Relaxed structures from a DFT study of Li on Ga's site next to interstitial F in GaN (P63mc)

They can include metastable forms and reference structures, such as a clean host or a free molecule. Learned potentials proposed many of the starting structures, and made any amorphous part.

A periodic cell (FGa149LiN150, charge -1), relaxed in HSE06:
301
Lattice="15.9242 0 0 -7.9621 13.7908 0 0 0 15.534" pbc="T T T"
Ga 1.597 4.497 0.066
Ga -0.105 7.415 0.139
Ga 3.273 7.4 0.067
N -0.002 1.838 1.949
N 3.186 1.838 1.949
N 6.37 7.354 1.95
N -4.78 10.114 1.95
N 4.776 10.114 1.949
N 7.961 10.114 1.949
N -6.371 12.871 1.949
N 6.37 1.837 1.951
N 9.554 1.838 1.953
N 12.738 1.838 1.951
N -1.593 4.6 1.958
N 1.593 4.583 2.005
N 4.777 4.596 1.955
N 7.963 4.596 1.951
N 11.145 4.596 1.952
N -3.192 7.355 1.952
N 3.197 7.36 2.005
N 9.552 7.356 1.952
N -1.596 10.118 1.952
N 1.589 10.111 1.958
N -3.188 12.872 1.952
N -0.001 12.872 1.952
N 3.185 12.872 1.951
N 6.37 12.871 1.951
N -0.031 7.372 2.056
Ga 1.591 0.919 2.583
Ga 4.777 0.918 2.585
Ga 7.962 0.919 2.588
Ga 11.147 0.919 2.587
Ga 14.331 0.918 2.585
Ga -0.011 3.669 2.606
Ga 3.195 3.669 2.607
Ga 6.371 3.676 2.585
Ga 9.554 3.677 2.588
Ga 12.737 3.675 2.585
Ga -1.62 6.428 2.626
Ga 1.588 6.437 2.62
Ga 4.79 6.43 2.607
Ga 7.962 6.435 2.585
Ga 11.141 6.435 2.586
Ga -3.188 9.195 2.584
Ga -0.008 9.221 2.626
Ga 3.186 9.206 2.606
Ga 6.369 9.194 2.583
Ga 9.553 9.195 2.586
Ga -4.78 11.952 2.586
Ga -1.596 11.956 2.586
Ga 1.592 11.954 2.585
Ga 4.777 11.953 2.585
Ga 7.962 11.951 2.586
N 1.592 0.917 4.536
N 4.778 0.919 4.538
N 7.962 0.919 4.541
N 11.146 0.919 4.54
N 14.33 0.918 4.538
N 6.373 3.675 4.537
N 9.554 3.676 4.541
N 12.734 3.674 4.537
N 7.962 6.434 4.538
N 11.142 6.434 4.538
N -3.189 9.195 4.537
N 6.37 9.194 4.536
N 9.553 9.194 4.54
N -4.779 11.952 4.54
N -1.594 11.956 4.538
N 1.592 11.958 4.537
N 4.777 11.954 4.538
N 7.961 11.952 4.54
N -0.005 3.673 4.552
N 3.189 3.673 4.552
N -1.605 6.432 4.566
N 1.592 6.435 4.559
N 4.782 6.433 4.552
N -0.003 9.206 4.566
N 3.186 9.199 4.552
Ga -0.001 1.832 5.179
Ga 3.184 1.832 5.179
Ga 6.37 1.838 5.178
Ga 9.554 1.838 5.178
Ga 12.738 1.837 5.178
Ga -1.601 4.589 5.182
Ga 1.592 4.593 5.185
Ga 4.783 4.593 5.18
Ga 7.962 4.596 5.178
Ga 11.145 4.596 5.178
Ga -3.197 7.36 5.182
Ga -0.004 7.357 5.185
Ga 3.187 7.356 5.185
Ga 6.374 7.358 5.179
Ga 9.552 7.355 5.178
Ga -4.78 10.114 5.179
Ga -1.603 10.12 5.182
Ga 1.595 10.123 5.182
Ga 4.782 10.116 5.179
Ga 7.961 10.113 5.178
Ga -6.371 12.871 5.178
Ga -3.186 12.872 5.178
Ga -0.001 12.872 5.178
Ga 3.185 12.872 5.178
Ga 6.369 12.871 5.177
N 0 1.83 7.125
N 3.184 1.83 7.125
N 6.37 1.837 7.129
N 9.554 1.838 7.13
N 12.738 1.837 7.129
N -1.6 4.588 7.12
N 1.592 4.594 7.129
N 4.784 4.592 7.121
N 7.963 4.596 7.129
N 11.146 4.597 7.129
N -3.197 7.361 7.125
N -0.003 7.356 7.129
N 3.187 7.356 7.129
N 6.376 7.359 7.125
N 9.553 7.355 7.129
N -4.78 10.114 7.131
N -1.604 10.119 7.125
N 1.595 10.123 7.12
N 4.784 10.117 7.125
N 7.962 10.113 7.13
N -6.371 12.87 7.13
N -3.186 12.871 7.129
N -0.001 12.871 7.129
N 3.185 12.872 7.129
N 6.369 12.871 7.129
Ga -1.604 6.43 7.747
Ga -0.002 9.205 7.747
Ga 1.592 0.919 7.772
Ga 4.776 0.919 7.77
Ga 7.961 0.918 7.769
Ga 11.147 0.918 7.769
Ga 14.332 0.918 7.77
Ga -0.006 3.673 7.758
Ga 3.19 3.673 7.756
Ga 6.37 3.676 7.77
Ga 9.554 3.678 7.769
Ga 12.738 3.676 7.772
Ga 1.593 6.434 7.78
Ga 4.783 6.432 7.756
Ga 7.962 6.436 7.77
Ga 11.145 6.436 7.772
Ga -3.186 9.194 7.774
Ga 3.185 9.2 7.758
Ga 6.369 9.193 7.772
Ga 9.553 9.193 7.769
Ga -4.778 11.952 7.769
Ga -1.594 11.953 7.772
Ga 1.593 11.953 7.772
Ga 4.778 11.951 7.77
Ga 7.961 11.952 7.769
N 1.592 0.92 9.721
N 4.78 0.916 9.719
N 7.963 0.919 9.719
N 11.147 0.919 9.72
N 14.329 0.916 9.719
N -0.019 3.664 9.691
N 3.205 3.664 9.689
N 6.375 3.674 9.719
N 9.555 3.676 9.719
N 12.735 3.674 9.721
N -1.622 6.42 9.675
N 1.594 6.434 9.722
N 4.799 6.424 9.689
N 7.966 6.434 9.719
N 11.142 6.434 9.72
N -3.184 9.193 9.723
N -0.001 9.226 9.675
N 3.186 9.216 9.691
N 6.369 9.193 9.721
N 9.554 9.193 9.721
N -4.778 11.951 9.721
N -1.594 11.956 9.72
N 1.593 11.957 9.721
N 4.778 11.955 9.719
N 7.962 11.951 9.72
Ga 1.593 4.559 10.339
Ga -0.04 7.378 10.304
Ga 3.218 7.372 10.339
Ga -0.003 1.843 10.363
Ga 3.188 1.842 10.363
Ga 6.37 1.838 10.357
Ga 9.555 1.838 10.355
Ga 12.74 1.839 10.358
Ga -1.588 4.601 10.352
Ga 4.775 4.598 10.352
Ga 7.962 4.596 10.357
Ga 11.148 4.597 10.358
Ga -3.181 7.349 10.365
Ga 6.367 7.35 10.363
Ga 9.554 7.353 10.359
Ga -4.775 10.111 10.359
Ga -1.586 10.112 10.365
Ga 1.591 10.107 10.352
Ga 4.772 10.112 10.363
Ga 7.96 10.111 10.358
Ga -6.37 12.873 10.358
Ga -3.184 12.871 10.359
Ga 0 12.87 10.358
Ga 3.185 12.87 10.358
Ga 6.368 12.871 10.358
N 1.599 4.466 12.22
Li 1.607 6.426 12.24
N -0.151 7.442 12.161
N 3.301 7.414 12.22
N -0.016 1.822 12.313
N 3.202 1.818 12.312
N 6.376 1.837 12.31
N 9.555 1.838 12.308
N 12.735 1.839 12.311
N -1.593 4.599 12.307
N 4.784 4.592 12.305
N 7.966 4.592 12.31
N 11.145 4.592 12.311
N -3.213 7.349 12.315
N 6.396 7.349 12.312
N 9.554 7.353 12.31
N -4.78 10.114 12.311
N -1.602 10.14 12.315
N 1.59 10.112 12.307
N 4.784 10.134 12.313
N 7.963 10.113 12.31
N -6.37 12.87 12.31
N -3.184 12.872 12.31
N 0.003 12.874 12.311
N 3.182 12.874 12.311
N 6.368 12.872 12.31
Ga 1.593 0.929 12.933
Ga 4.781 0.917 12.941
Ga 7.965 0.918 12.942
Ga 11.146 0.919 12.942
Ga 14.33 0.918 12.941
Ga 0.036 3.701 12.913
Ga 3.156 3.694 12.913
Ga 6.363 3.68 12.939
Ga 9.556 3.675 12.942
Ga 12.751 3.684 12.939
Ga 7.965 6.433 12.941
Ga 11.143 6.433 12.942
Ga -1.553 6.462 12.911
Ga 4.748 6.451 12.913
Ga -0.004 9.145 12.911
Ga 3.182 9.15 12.913
Ga -3.177 9.188 12.933
Ga 6.361 9.188 12.933
Ga 9.554 9.192 12.94
Ga 1.592 11.937 12.939
Ga -4.776 11.952 12.94
Ga -1.593 11.955 12.942
Ga 4.776 11.953 12.941
Ga 7.96 11.952 12.94
F 1.287 6.612 13.934
N 1.593 0.92 14.896
N 4.784 0.916 14.899
N 7.965 0.919 14.898
N 11.146 0.919 14.898
N 14.327 0.917 14.899
N 0.004 3.68 14.896
N 3.187 3.674 14.895
N 6.37 3.677 14.898
N 9.556 3.674 14.898
N 12.744 3.68 14.899
N -1.582 6.444 14.904
N 4.781 6.435 14.895
N 7.968 6.431 14.899
N 11.143 6.431 14.9
N -3.185 9.193 14.897
N -0.003 9.179 14.904
N 3.184 9.188 14.896
N 6.369 9.192 14.896
N 9.554 9.193 14.897
N 1.592 11.945 14.899
N -4.777 11.952 14.897
N -1.591 11.956 14.9
N 4.776 11.956 14.899
N 7.961 11.952 14.897
N 1.59 6.437 15.325
Ga -0.005 1.836 15.522
Ga 3.192 1.832 15.523
Ga 6.372 1.839 15.53
Ga 9.555 1.838 15.532
Ga 12.739 1.841 15.529
Ga -1.585 4.604 15.528
Ga 4.775 4.598 15.527
Ga 7.963 4.594 15.53
Ga 11.149 4.594 15.53
Ga -3.191 7.351 15.524
Ga 6.378 7.351 15.523
Ga 9.555 7.354 15.531
Ga -4.777 10.112 15.527
Ga -1.593 10.12 15.524
Ga 1.589 10.102 15.528
Ga 4.777 10.118 15.522
Ga 7.96 10.112 15.527
Ga -6.37 12.872 15.527
Ga -3.185 12.87 15.531
Ga 0.002 12.87 15.53
Ga 3.182 12.87 15.529
Ga 6.369 12.871 15.53

A periodic cell (FGa149LiN150, charge -2, net moment 1 μB), relaxed in HSE06:
301
Lattice="15.9242 0 0 -7.9621 13.7908 0 0 0 15.534" pbc="T T T"
Ga 9.554 1.838 -0.001
Ga 1.592 4.477 0.026
Ga -0.023 7.399 0.022
Ga 3.207 7.399 0.022
Ga 9.554 7.355 -0.001
Ga -1.616 10.137 0.01
Ga 4.801 10.137 0.01
Ga -3.188 12.876 0
Ga 6.372 12.877 0
N -3.192 7.357 1.949
N 6.376 7.357 1.949
N -0.003 1.833 1.953
N 3.187 1.833 1.953
N 6.37 1.839 1.954
N 9.554 1.84 1.955
N 12.739 1.839 1.954
N -1.593 4.599 1.952
N 1.592 4.559 1.996
N 4.778 4.599 1.952
N 7.964 4.596 1.953
N 11.145 4.596 1.953
N -0.03 7.378 2.001
N 3.214 7.378 2.001
N 9.554 7.358 1.954
N -4.782 10.117 1.953
N -1.61 10.13 1.97
N 1.592 10.12 1.96
N 4.794 10.13 1.97
N 7.967 10.117 1.953
N -6.37 12.872 1.955
N -3.19 12.876 1.957
N -0.002 12.876 1.954
N 3.187 12.876 1.954
N 6.375 12.876 1.957
Ga 1.592 0.921 2.588
Ga 4.777 0.92 2.59
Ga 7.962 0.92 2.588
Ga 11.147 0.92 2.588
Ga 14.332 0.92 2.59
Ga -0.011 3.669 2.599
Ga 3.195 3.669 2.599
Ga 6.369 3.68 2.583
Ga 9.554 3.678 2.588
Ga 12.74 3.68 2.583
Ga -1.601 6.439 2.596
Ga 1.592 6.442 2.557
Ga 4.786 6.439 2.596
Ga 7.963 6.437 2.583
Ga 11.146 6.437 2.583
Ga -3.19 9.196 2.587
Ga -0.008 9.212 2.594
Ga 3.193 9.212 2.594
Ga 6.375 9.196 2.587
Ga 9.554 9.196 2.589
Ga -4.779 11.953 2.59
Ga -1.597 11.961 2.593
Ga 1.592 11.954 2.584
Ga 4.781 11.961 2.593
Ga 7.963 11.953 2.59
N 1.592 0.919 4.543
N 4.777 0.92 4.544
N 7.962 0.921 4.543
N 11.147 0.921 4.543
N 14.331 0.92 4.544
N -0.006 3.672 4.547
N 3.19 3.672 4.547
N 6.374 3.675 4.537
N 9.554 3.677 4.542
N 12.735 3.675 4.537
N -1.602 6.432 4.548
N 1.592 6.435 4.526
N 4.787 6.432 4.548
N 7.966 6.434 4.537
N 11.143 6.434 4.537
N -3.191 9.195 4.54
N -0.004 9.205 4.547
N 3.188 9.205 4.547
N 6.375 9.196 4.54
N 9.554 9.195 4.544
N -4.778 11.953 4.545
N -1.595 11.96 4.545
N 1.592 11.962 4.538
N 4.779 11.96 4.545
N 7.963 11.953 4.545
Ga 0 1.838 5.184
Ga 3.185 1.838 5.184
Ga 6.37 1.839 5.18
Ga 9.554 1.839 5.18
Ga 12.739 1.839 5.18
Ga -1.596 4.593 5.175
Ga 1.592 4.601 5.167
Ga 4.781 4.593 5.175
Ga 7.962 4.597 5.177
Ga 11.147 4.597 5.177
Ga -3.191 7.358 5.175
Ga 0.002 7.356 5.162
Ga 3.183 7.356 5.162
Ga 6.375 7.358 5.175
Ga 9.554 7.355 5.178
Ga -4.778 10.113 5.183
Ga -1.598 10.117 5.176
Ga 1.592 10.121 5.17
Ga 4.782 10.117 5.176
Ga 7.962 10.113 5.183
Ga -6.37 12.872 5.183
Ga -3.186 12.873 5.184
Ga 0 12.873 5.181
Ga 3.184 12.873 5.181
Ga 6.37 12.873 5.184
N 0.001 1.835 7.132
N 3.184 1.835 7.132
N 6.371 1.836 7.131
N 9.554 1.837 7.132
N 12.738 1.836 7.131
N -1.596 4.586 7.117
N 1.592 4.594 7.115
N 4.781 4.586 7.117
N 7.963 4.596 7.128
N 11.146 4.596 7.128
N -3.196 7.36 7.119
N -0.004 7.355 7.11
N 3.189 7.355 7.11
N 6.38 7.36 7.119
N 9.554 7.355 7.129
N -4.779 10.114 7.135
N -1.602 10.118 7.121
N 1.592 10.122 7.111
N 4.786 10.118 7.121
N 7.963 10.114 7.135
N -6.37 12.871 7.134
N -3.186 12.872 7.135
N -0.001 12.871 7.132
N 3.186 12.871 7.132
N 6.371 12.872 7.135
Ga -1.6 6.43 7.741
Ga 4.785 6.43 7.74
Ga 0 9.199 7.747
Ga 3.184 9.199 7.747
Ga 1.592 0.921 7.776
Ga 4.776 0.92 7.774
Ga 7.961 0.916 7.772
Ga 11.147 0.916 7.772
Ga 14.333 0.92 7.774
Ga 0.003 3.681 7.768
Ga 3.182 3.681 7.768
Ga 6.369 3.676 7.77
Ga 9.554 3.677 7.769
Ga 12.74 3.676 7.77
Ga 1.592 6.436 7.762
Ga 7.962 6.436 7.771
Ga 11.147 6.436 7.771
Ga -3.182 9.192 7.775
Ga 6.367 9.192 7.775
Ga 9.554 9.193 7.773
Ga -1.593 11.948 7.775
Ga 1.592 11.948 7.772
Ga 4.778 11.948 7.775
Ga -4.777 11.951 7.774
Ga 7.962 11.951 7.774
N 1.592 0.919 9.724
N 4.777 0.918 9.722
N 7.963 0.915 9.722
N 11.146 0.915 9.722
N 14.332 0.918 9.722
N -0.004 3.677 9.707
N 3.188 3.677 9.707
N 6.376 3.669 9.718
N 9.554 3.673 9.72
N 12.733 3.669 9.718
N -1.625 6.413 9.664
N 1.592 6.44 9.693
N 4.81 6.413 9.663
N 7.967 6.432 9.717
N 11.142 6.432 9.717
N -3.182 9.191 9.723
N 0 9.215 9.673
N 3.184 9.215 9.673
N 6.366 9.191 9.723
N 9.554 9.193 9.723
N -1.594 11.95 9.723
N 4.779 11.95 9.723
N -4.778 11.951 9.724
N 1.592 11.954 9.718
N 7.962 11.951 9.724
Ga -1.59 4.6 10.35
Ga 4.775 4.6 10.35
Ga -0.033 7.362 10.314
Ga 3.218 7.362 10.314
Ga 0.001 1.85 10.365
Ga 3.184 1.85 10.365
Ga 6.37 1.836 10.36
Ga 9.554 1.834 10.358
Ga 12.739 1.836 10.36
Ga 1.592 4.611 10.392
Ga 7.961 4.596 10.358
Ga 11.148 4.596 10.358
Ga -3.177 7.347 10.364
Ga 6.362 7.347 10.364
Ga 9.554 7.351 10.36
Ga -4.772 10.108 10.363
Ga -1.576 10.1 10.379
Ga 1.592 10.098 10.356
Ga 4.76 10.1 10.379
Ga 7.956 10.108 10.363
Ga -6.37 12.873 10.363
Ga -3.182 12.869 10.363
Ga 0.001 12.863 10.362
Ga 3.184 12.863 10.362
Ga 6.367 12.869 10.363
N -0.215 7.416 12.151
N 3.4 7.416 12.151
N -0.011 1.827 12.312
N 3.196 1.827 12.312
N 6.376 1.832 12.312
N 9.554 1.834 12.31
N 12.732 1.832 12.312
N 1.592 4.538 12.291
N -1.608 4.581 12.301
N 4.792 4.581 12.301
N 7.968 4.588 12.311
N 11.141 4.588 12.311
N -3.236 7.349 12.31
N 6.421 7.349 12.31
N 9.554 7.353 12.311
N -4.778 10.114 12.313
N -1.593 10.13 12.322
N 1.592 10.115 12.298
N 4.777 10.13 12.322
N 7.963 10.114 12.313
N -6.37 12.871 12.314
N -3.185 12.873 12.313
N 0.002 12.872 12.313
N 3.183 12.872 12.313
N 6.369 12.873 12.313
Li 1.592 6.53 12.573
Ga 1.592 0.93 12.937
Ga 4.777 0.919 12.942
Ga 7.964 0.912 12.945
Ga 11.145 0.912 12.945
Ga 14.332 0.919 12.942
Ga 0.028 3.705 12.921
Ga 3.157 3.705 12.921
Ga 6.366 3.675 12.941
Ga 9.554 3.67 12.944
Ga 12.743 3.675 12.941
Ga -1.59 6.443 12.905
Ga 4.774 6.443 12.905
Ga 7.973 6.431 12.945
Ga 11.136 6.431 12.945
Ga -3.168 9.188 12.935
Ga 6.352 9.188 12.935
Ga 9.554 9.192 12.941
Ga -1.591 11.943 12.946
Ga 1.592 11.926 12.938
Ga 4.775 11.943 12.946
Ga -4.775 11.951 12.943
Ga 7.96 11.951 12.943
Ga 0.035 9.101 12.952
Ga 3.15 9.101 12.952
F 1.593 7.789 13.804
N 1.592 0.916 14.899
N 4.783 0.917 14.899
N 7.963 0.922 14.901
N 11.146 0.922 14.901
N 14.326 0.917 14.899
N -0.013 3.653 14.894
N 3.198 3.653 14.894
N 6.368 3.68 14.9
N 9.554 3.676 14.9
N 12.741 3.68 14.9
N -1.584 6.442 14.887
N 4.769 6.442 14.887
N 7.965 6.432 14.903
N 11.144 6.432 14.903
N -3.196 9.197 14.9
N -0.054 9.242 14.944
N 3.238 9.242 14.944
N 6.381 9.197 14.9
N 9.554 9.192 14.898
N -4.779 11.953 14.901
N -1.602 11.972 14.905
N 1.592 11.956 14.899
N 4.787 11.972 14.905
N 7.963 11.953 14.901
N 1.592 6.353 15.445
Ga -0.009 1.827 15.527
Ga 3.193 1.827 15.527
Ga 6.37 1.842 15.531
Ga 12.739 1.842 15.531
Ga -1.583 4.608 15.523
Ga 4.767 4.608 15.523
Ga 7.96 4.596 15.531
Ga 11.149 4.596 15.531
Ga -3.179 7.356 15.521
Ga 6.363 7.356 15.521
Ga -4.78 10.112 15.529
Ga 1.592 10.103 15.522
Ga 7.965 10.112 15.529
Ga -6.37 12.871 15.531
Ga 0.001 12.869 15.53
Ga 3.184 12.869 15.53

A periodic cell (FGa149LiN150, charge -3), relaxed in HSE06:
301
Lattice="15.9242 0 0 -7.9621 13.7908 0 0 0 15.534" pbc="T T T"
Ga 6.368 1.84 -0.001
Ga 9.554 1.837 0
Ga 12.74 1.84 -0.001
Ga 1.592 4.556 0.032
Ga 9.554 7.354 0.002
Ga -1.618 10.129 0.017
Ga 4.803 10.129 0.017
Ga -6.37 12.873 0
Ga -3.187 12.877 0.002
Ga 6.372 12.877 0.002
N -0.005 1.823 1.959
N 3.19 1.823 1.959
N 6.37 1.836 1.957
N 9.554 1.839 1.957
N 12.738 1.836 1.957
N 1.592 4.53 2.016
N -1.594 4.592 1.956
N 4.779 4.592 1.956
N 7.964 4.594 1.956
N 11.144 4.594 1.956
N -3.195 7.356 1.953
N -0.031 7.37 1.978
N 3.215 7.37 1.978
N 6.379 7.356 1.953
N 9.554 7.356 1.959
N -4.784 10.115 1.957
N -1.615 10.129 1.977
N 1.592 10.117 1.955
N 4.8 10.129 1.977
N 7.968 10.115 1.957
N -6.37 12.868 1.959
N -3.189 12.873 1.96
N -0.002 12.873 1.954
N 3.186 12.873 1.954
N 6.374 12.873 1.96
Ga 1.592 6.425 2.492
Ga 1.592 0.919 2.59
Ga 4.777 0.916 2.592
Ga 7.962 0.917 2.587
Ga 11.147 0.917 2.587
Ga 14.331 0.916 2.592
Ga -0.006 3.663 2.602
Ga 3.191 3.663 2.602
Ga 6.366 3.679 2.584
Ga 9.554 3.677 2.589
Ga 12.742 3.679 2.584
Ga -1.592 6.439 2.583
Ga 4.776 6.439 2.583
Ga 7.961 6.436 2.585
Ga 11.147 6.436 2.585
Ga -3.19 9.192 2.59
Ga -0.007 9.195 2.573
Ga 3.191 9.195 2.573
Ga 6.375 9.192 2.59
Ga 9.554 9.194 2.591
Ga 1.592 11.945 2.579
Ga -4.778 11.951 2.592
Ga -1.596 11.956 2.593
Ga 4.78 11.956 2.593
Ga 7.963 11.951 2.592
N 1.592 0.916 4.547
N 4.778 0.917 4.548
N 7.962 0.921 4.542
N 11.146 0.921 4.542
N 14.33 0.917 4.548
N 6.376 3.673 4.539
N 9.554 3.676 4.544
N 12.733 3.673 4.539
N -1.603 6.43 4.542
N 1.592 6.431 4.501
N 4.788 6.43 4.541
N 7.966 6.433 4.54
N 11.143 6.433 4.54
N -3.192 9.194 4.543
N -0.004 9.202 4.536
N 3.189 9.202 4.536
N 6.377 9.194 4.543
N 9.554 9.194 4.547
N -4.778 11.951 4.548
N -1.595 11.958 4.547
N 1.592 11.96 4.536
N 4.78 11.958 4.547
N 7.963 11.951 4.548
N -0.01 3.666 4.554
N 3.195 3.666 4.554
Ga 0.009 7.35 5.145
Ga 3.176 7.35 5.145
Ga -0.001 1.837 5.187
Ga 3.185 1.837 5.187
Ga 6.37 1.839 5.18
Ga 9.554 1.838 5.18
Ga 12.739 1.839 5.18
Ga -1.596 4.594 5.174
Ga 1.592 4.604 5.154
Ga 4.78 4.594 5.174
Ga 7.961 4.596 5.178
Ga 11.147 4.596 5.178
Ga -3.186 7.354 5.174
Ga 6.371 7.354 5.174
Ga 9.554 7.353 5.18
Ga -4.777 10.112 5.186
Ga -1.593 10.112 5.171
Ga 1.592 10.114 5.161
Ga 4.777 10.112 5.171
Ga 7.962 10.112 5.186
Ga -6.37 12.871 5.186
Ga -3.185 12.871 5.186
Ga 0 12.871 5.177
Ga 3.184 12.871 5.177
Ga 6.369 12.871 5.186
N 0.001 1.834 7.136
N 3.184 1.834 7.136
N 6.37 1.837 7.132
N 9.554 1.839 7.132
N 12.739 1.837 7.132
N -1.597 4.587 7.117
N 1.592 4.594 7.107
N 4.781 4.587 7.117
N 7.963 4.596 7.13
N 11.146 4.596 7.13
N -3.194 7.359 7.119
N -0.003 7.354 7.098
N 3.187 7.354 7.098
N 6.379 7.359 7.119
N 9.554 7.355 7.132
N -4.779 10.114 7.137
N -1.601 10.117 7.118
N 1.592 10.122 7.105
N 4.785 10.117 7.118
N 7.963 10.114 7.137
N -6.37 12.871 7.138
N -3.187 12.872 7.137
N -0.004 12.874 7.126
N 3.188 12.874 7.126
N 6.371 12.872 7.137
Ga -1.595 6.432 7.743
Ga 4.779 6.432 7.743
Ga 0.001 9.193 7.745
Ga 3.183 9.193 7.745
Ga 1.592 0.922 7.78
Ga 4.775 0.921 7.777
Ga 7.961 0.918 7.772
Ga 11.148 0.918 7.772
Ga 14.333 0.921 7.777
Ga 0.005 3.684 7.767
Ga 3.18 3.684 7.767
Ga 6.366 3.679 7.772
Ga 9.554 3.679 7.772
Ga 12.742 3.679 7.772
Ga 1.592 6.437 7.758
Ga 7.959 6.437 7.773
Ga 11.149 6.437 7.773
Ga -3.18 9.192 7.774
Ga 6.364 9.192 7.774
Ga 9.554 9.193 7.776
Ga -1.592 11.947 7.774
Ga 4.776 11.947 7.774
Ga -4.777 11.951 7.778
Ga 1.592 11.952 7.759
Ga 7.961 11.951 7.778
N 1.592 0.921 9.728
N 4.776 0.92 9.725
N 7.961 0.922 9.721
N 11.147 0.922 9.721
N 14.332 0.92 9.725
N -0.003 3.68 9.705
N 3.188 3.68 9.705
N 6.375 3.673 9.719
N 9.554 3.677 9.722
N 12.734 3.673 9.719
N -1.621 6.416 9.665
N 1.592 6.441 9.685
N 4.805 6.416 9.665
N 7.966 6.434 9.719
N 11.143 6.434 9.719
N -3.182 9.192 9.721
N 0.001 9.211 9.67
N 3.183 9.211 9.67
N 6.366 9.192 9.721
N 9.554 9.194 9.726
N -4.778 11.952 9.727
N -1.594 11.952 9.72
N 1.592 11.974 9.697
N 4.778 11.952 9.72
N 7.962 11.952 9.727
Ga -0.019 7.355 10.342
Ga 3.203 7.355 10.342
Ga 1.592 10.117 10.334
Ga 6.368 1.84 10.363
Ga 9.554 1.838 10.36
Ga 12.74 1.84 10.363
Ga 0.002 1.857 10.371
Ga 3.183 1.857 10.371
Ga -1.586 4.603 10.355
Ga 1.592 4.623 10.402
Ga 4.771 4.603 10.355
Ga 7.959 4.598 10.361
Ga 11.149 4.598 10.361
Ga -3.171 7.348 10.367
Ga 6.356 7.348 10.367
Ga 9.554 7.352 10.363
Ga -4.77 10.109 10.366
Ga -1.572 10.099 10.378
Ga 4.756 10.099 10.378
Ga 7.954 10.109 10.366
Ga -6.37 12.876 10.368
Ga -3.181 12.871 10.366
Ga 0.001 12.868 10.359
Ga 3.184 12.868 10.359
Ga 6.365 12.871 10.366
N -0.232 7.415 12.17
N 3.416 7.415 12.17
N 1.592 10.185 12.246
N -0.012 1.828 12.316
N 3.196 1.828 12.316
N 6.374 1.837 12.314
N 9.554 1.839 12.312
N 12.735 1.837 12.314
N 1.592 4.524 12.285
N -1.608 4.579 12.303
N 4.792 4.579 12.303
N 7.968 4.591 12.313
N 11.141 4.591 12.313
N -3.245 7.352 12.311
N 6.429 7.352 12.311
N 9.554 7.355 12.312
N -4.78 10.116 12.315
N -1.602 10.141 12.316
N 4.786 10.141 12.316
N 7.964 10.116 12.315
N -6.37 12.873 12.317
N -3.187 12.877 12.315
N -0.007 12.89 12.309
N 3.191 12.89 12.309
N 6.371 12.877 12.315
Ga 1.592 0.935 12.942
Ga 4.775 0.923 12.947
Ga 7.96 0.921 12.948
Ga 11.148 0.921 12.948
Ga 14.334 0.923 12.947
Ga 0.033 3.711 12.938
Ga 3.152 3.711 12.938
Ga 6.363 3.679 12.946
Ga 9.554 3.674 12.947
Ga 12.746 3.679 12.946
Ga -1.598 6.442 12.917
Ga 4.783 6.442 12.917
Li 1.592 6.491 12.912
Ga 0.044 9.124 12.943
Ga 3.14 9.124 12.942
Ga -3.165 9.189 12.938
Ga 6.35 9.189 12.938
Ga 9.554 9.193 12.944
Ga -1.591 11.947 12.948
Ga 4.775 11.947 12.948
Ga -4.775 11.953 12.946
Ga 1.592 11.952 12.929
Ga 7.959 11.953 12.946
Ga 7.974 6.434 12.95
Ga 11.135 6.434 12.951
F 1.592 8.122 13.648
N 1.592 0.915 14.903
N 4.781 0.917 14.903
N 7.963 0.921 14.904
N 11.146 0.921 14.904
N 14.328 0.917 14.903
N -0.011 3.652 14.905
N 3.195 3.652 14.905
N 6.371 3.676 14.904
N 9.554 3.675 14.903
N 12.737 3.676 14.904
N -1.602 6.434 14.891
N 4.786 6.434 14.891
N 7.968 6.432 14.907
N 11.141 6.432 14.907
N -3.203 9.197 14.901
N 6.387 9.197 14.901
N 9.554 9.192 14.901
N -4.78 11.953 14.904
N -1.605 11.971 14.907
N 1.592 11.955 14.893
N 4.789 11.971 14.907
N 7.964 11.953 14.904
N -0.072 9.24 14.956
N 3.257 9.24 14.956
N 1.592 6.347 15.214
Ga -0.004 1.837 15.531
Ga 3.189 1.837 15.531
Ga -1.577 4.607 15.523
Ga 4.762 4.607 15.523
Ga 7.959 4.597 15.532
Ga 11.15 4.597 15.532
Ga -3.173 7.354 15.523
Ga 0.035 7.351 15.505
Ga 3.149 7.351 15.505
Ga 6.358 7.354 15.523
Ga -4.781 10.111 15.531
Ga 1.592 10.083 15.508
Ga 7.965 10.111 15.531
Ga 0.002 12.863 15.528
Ga 3.183 12.863 15.528
